Relaxed surfaces of Fe2AsGe (P21/c)

Miller indices refer to the conventional cell with roughly a = 6.9 Å, b = 5.5 Å, c = 6.9 Å, beta = 122.0°. A slab's termination, or an adsorbate's site, needn't be the most stable one. Unless it was free, the lattice is the bulk crystal's, which may come from another functional.

A (100) slab (16 As, 32 Fe and 16 Ge atoms), relaxed in r2SCAN:
64
Lattice="8.7803 0 0 -1.864 8.6131 0 0 0 24.79" pbc="T T F"
As 4.823 1.981 6.939
As -0.499 6.288 6.939
As 1.696 3.388 6.97
As 5.154 7.695 6.97
Fe 3.837 3.982 7.91
Fe -0.477 4.12 7.917
Fe -1.485 8.289 7.91
Fe 2.982 8.427 7.917
Fe 6.971 1.243 8.231
Fe 2.718 1.455 8.229
Fe 1.649 5.55 8.231
Fe 6.176 5.762 8.229
Ge 6.084 3.438 8.846
Ge 0.762 7.745 8.846
Ge 0.426 1.941 8.852
Ge 3.885 6.248 8.852
Ge 3.52 2.894 10.021
Ge 6.978 7.201 10.021
Ge 5.795 0.188 10.075
Ge 0.473 4.495 10.075
Fe 3.526 0.64 10.755
Fe 7.99 0.729 10.766
Fe 6.984 4.946 10.755
Fe 2.668 5.035 10.766
Fe 1.369 2.448 11.138
Fe 5.717 2.413 11.139
Fe 0.394 6.719 11.139
Fe 4.827 6.754 11.138
As 1.43 0.232 11.875
As 7.896 2.866 11.86
As 4.888 4.539 11.875
As 2.574 7.173 11.86
As 4.532 1.263 12.93
As 2.218 3.897 12.915
As -0.79 5.57 12.93
As 5.676 8.204 12.915
Fe 2.279 1.682 13.652
Fe 6.712 1.717 13.651
Fe 1.389 6.023 13.651
Fe 5.737 5.988 13.652
Fe 4.438 3.401 14.024
Fe 0.122 3.49 14.035
Fe -0.884 7.707 14.024
Fe 3.58 7.796 14.035
Ge 6.633 3.942 14.715
Ge 1.311 8.248 14.715
Ge 0.128 1.235 14.769
Ge 3.586 5.542 14.769
Ge 6.344 0.691 15.944
Ge 3.221 2.188 15.938
Ge 1.022 4.998 15.944
Ge 6.679 6.495 15.938
Fe 0.93 2.674 16.561
Fe 5.457 2.886 16.559
Fe 4.388 6.981 16.561
Fe 0.135 7.193 16.559
Fe 4.124 0.009 16.873
Fe 8.591 0.147 16.88
Fe 7.583 4.316 16.873
Fe 3.269 4.454 16.88
As 1.952 0.741 17.82
As 5.41 5.048 17.82
As 7.605 2.148 17.851
As 2.283 6.455 17.851

A (11-1) slab (16 As, 32 Fe and 16 Ge atoms), relaxed in r2SCAN:
64
Lattice="6.7024 0 0 -3.3671 8.1439 0 0 0 29.3989" pbc="T T F"
Ge 0.693 5.308 7.046
As 4.259 5.286 6.987
As 4.176 1.84 7.449
Ge 0.806 1.828 7.699
Fe -0.882 3.635 7.81
Fe 2.492 3.743 7.801
Fe -2.189 7.573 7.868
Fe 0.573 7.668 7.944
Fe 2.597 1.128 9.281
Fe 5.746 1.16 9.29
Fe 4.121 5.15 9.425
As 2.537 6.973 9.439
Fe 0.897 5.187 9.451
Ge -0.875 6.849 9.736
As 2.481 3.523 10.169
Ge -0.829 3.552 10.183
Ge 0.809 1.431 11.057
As 4.192 1.424 11.138
Ge -2.541 6.214 11.797
As 0.824 6.195 11.793
Fe 2.467 7.949 11.845
Fe 4.146 3.842 11.897
Fe 0.849 3.851 11.923
Fe -0.841 7.972 11.888
Fe -0.825 5.526 13.444
Fe 2.462 5.521 13.446
Fe 0.855 1.428 13.465
Fe 4.141 1.414 13.49
Ge -0.868 3.15 13.581
As 2.518 3.187 13.584
As -0.888 7.942 14.21
Ge 2.501 7.941 14.228
As 0.837 5.823 15.189
Ge 4.151 5.824 15.171
As 0.799 2.434 15.815
Ge 4.184 2.472 15.818
Fe -0.824 4.207 15.909
Fe 2.462 4.193 15.934
Fe 0.855 0.101 15.953
Fe 4.142 0.095 15.955
Fe 2.468 1.77 17.476
Fe 5.873 1.779 17.502
Fe 0.791 5.793 17.511
Fe 4.185 5.816 17.554
As -0.875 7.57 17.606
Ge 2.491 7.551 17.602
As -0.875 4.197 18.261
Ge 2.508 4.191 18.342
As 0.836 2.098 19.23
Ge 4.146 2.069 19.216
Ge 0.825 6.916 19.663
Fe 2.42 0.434 19.948
Fe 5.898 0.471 19.974
As -2.587 6.792 19.96
Fe 0.719 4.493 20.118
Fe 4.273 4.462 20.11
Fe -0.624 6.097 21.455
Fe 2.138 6.192 21.531
Fe 0.825 1.878 21.598
Fe 4.199 1.986 21.59
Ge 2.51 3.793 21.701
As -0.86 3.781 21.95
Ge 2.624 0.313 22.353
As 5.76 0.336 22.412

A (001) slab (16 As, 32 Fe and 16 Ge atoms), relaxed in r2SCAN with the first 24 atoms held:
64
Lattice="8.7722 0 0 -1.8456 8.6048 0 0 0 24.8688" pbc="T T F"
Fe 1.853 2.102 10.814
Fe 6.156 2.091 10.767
Fe 0.847 6.394 10.767
Fe 5.316 6.404 10.814
Fe 3.959 0.352 11.118
Fe 7.422 4.654 11.118
Fe 8.428 0.362 11.165
Fe 3.119 4.664 11.165
Ge 0.911 4.203 11.906
Ge 4.374 8.505 11.906
As 3.966 2.543 11.95
As -1.342 6.846 11.95
As 0.823 1.541 12.921
Ge 6.606 3.148 12.918
As 4.286 5.844 12.921
Ge 1.297 7.45 12.918
Fe 7.457 1.016 13.742
Fe 3.09 1.097 13.691
Fe 2.149 5.319 13.742
Fe 6.553 5.4 13.691
Fe 4.37 3.689 14.038
Fe -0.939 7.991 14.038
Fe -0.035 3.608 14.09
Fe 3.429 7.91 14.09
As 7.02 3.627 6.915
As 1.711 7.929 6.915
Ge 0.551 0.774 7.077
Ge 4.014 5.076 7.077
Fe 0.472 2.994 7.919
Fe 3.936 7.296 7.919
Fe 4.996 3.041 8.005
Fe -0.313 7.344 8.005
Fe 2.731 1.316 8.24
Fe 6.194 5.618 8.24
Fe 7.189 1.555 8.257
Fe 1.88 5.857 8.257
As 4.994 0.841 8.895
Ge 2.68 3.608 8.893
As -0.315 5.143 8.895
Ge 6.143 7.91 8.893
As 5.31 4.216 10.02
As 0.001 8.518 10.02
Ge -0.399 2.581 10.133
Ge 3.064 6.883 10.133
Ge 5.23 1.555 14.802
As 2.227 3.154 14.784
Ge -0.079 5.858 14.802
As 5.69 7.456 14.784
Ge 2.135 0.526 15.998
As 7.851 2.151 15.958
Ge 5.599 4.829 15.998
As 2.542 6.454 15.958
Fe 4.435 0.104 16.614
Fe 3.325 4.259 16.625
Fe -0.874 4.406 16.614
Fe 6.788 8.561 16.625
Fe 5.667 2.583 16.947
Fe 1.271 2.76 16.913
Fe 0.358 6.886 16.947
Fe 4.734 7.063 16.913
Ge 3.448 2.041 17.783
Ge 6.912 6.343 17.783
As 6.422 0.551 18.003
As 1.114 4.854 18.003

A (110) slab (24 As, 48 Fe and 24 Ge atoms), relaxed in r2SCAN:
96
Lattice="8.8004 0 0 -3.2407 12.5131 0 0 0 25.3119" pbc="T T F"
As 2.741 5.012 6.973
As 5.52 11.269 6.973
As 2.112 1.837 7.293
As 4.892 8.093 7.293
Ge 4.858 0.944 7.475
Ge -1.162 7.201 7.475
Fe 0.048 3.089 7.697
Fe 4.168 3.225 7.722
Fe 2.828 9.345 7.697
Fe -1.853 9.481 7.722
Ge 6.502 3.698 7.83
Ge 0.482 9.954 7.83
Fe 0.578 5.601 7.86
Fe 4.861 5.708 7.855
Fe 3.358 11.858 7.86
Fe -1.159 11.964 7.855
Ge 7.678 1.25 8.942
Ge 1.657 7.507 8.942
Fe 2.988 5.427 9.452
Fe -1.402 5.452 9.45
Fe 1.378 11.709 9.45
Fe 5.768 11.683 9.452
Fe 1.095 1.813 9.702
Fe 5.425 1.867 9.706
Ge 0.785 4.228 9.731
Fe -0.596 8.124 9.706
Fe 3.875 8.069 9.702
Ge 3.564 10.485 9.731
As 3.27 3.032 9.848
As 6.05 9.288 9.848
As 5.156 6.028 10.251
As -0.864 12.284 10.251
As 6.497 3.618 10.982
As 0.476 9.875 10.982
As 5.496 0.321 11.504
Fe 7.714 1.562 11.471
As -0.524 6.578 11.504
Fe 1.694 7.819 11.471
Fe 3.38 1.488 11.575
Fe 6.16 7.745 11.575
Fe 4.253 4.208 11.714
Fe -1.768 10.464 11.714
Ge 2.102 5.416 11.775
Ge 4.882 11.673 11.775
Fe -0.208 4.22 11.892
Fe 2.572 10.477 11.892
Ge 1.112 2.125 12.221
Ge 3.892 8.381 12.221
Ge 5.189 5.979 13.091
Ge -0.832 12.235 13.091
Fe 6.509 3.884 13.42
Fe 0.489 10.14 13.42
Ge 4.199 2.687 13.537
Ge -1.822 8.944 13.537
Fe 2.048 3.896 13.598
Fe 4.828 10.152 13.598
Fe 0.141 0.359 13.737
Fe 2.921 6.615 13.737
Fe 4.607 0.285 13.841
As 6.825 1.526 13.808
Fe -1.413 6.541 13.841
As 0.805 7.782 13.808
As -0.196 4.485 14.33
As 2.584 10.742 14.33
As 1.145 2.076 15.06
As 3.925 8.332 15.06
As 3.031 5.072 15.464
As 5.811 11.328 15.464
Fe 2.426 0.034 15.61
Ge 5.517 3.875 15.581
Fe 0.877 6.237 15.606
Fe 5.206 6.291 15.61
Ge -0.504 10.132 15.581
Fe 3.656 12.493 15.606
Fe 3.313 2.677 15.859
Fe 7.703 2.651 15.862
Fe 1.683 8.908 15.862
Fe 6.093 8.934 15.859
Ge 4.644 0.597 16.37
Ge -1.377 6.853 16.37
Fe 1.44 2.396 17.457
Fe 5.723 2.502 17.452
Ge -0.201 4.406 17.482
Fe 4.22 8.653 17.457
Fe -0.298 8.759 17.452
Ge 2.579 10.662 17.482
Fe 2.133 4.879 17.59
Fe 6.253 5.015 17.615
Fe 4.913 11.135 17.59
Fe 0.232 11.271 17.615
Ge 7.463 0.903 17.837
Ge 1.443 7.159 17.837
As 1.409 0.01 18.019
As 4.189 6.267 18.019
As 3.561 3.091 18.339
As 6.34 9.348 18.339
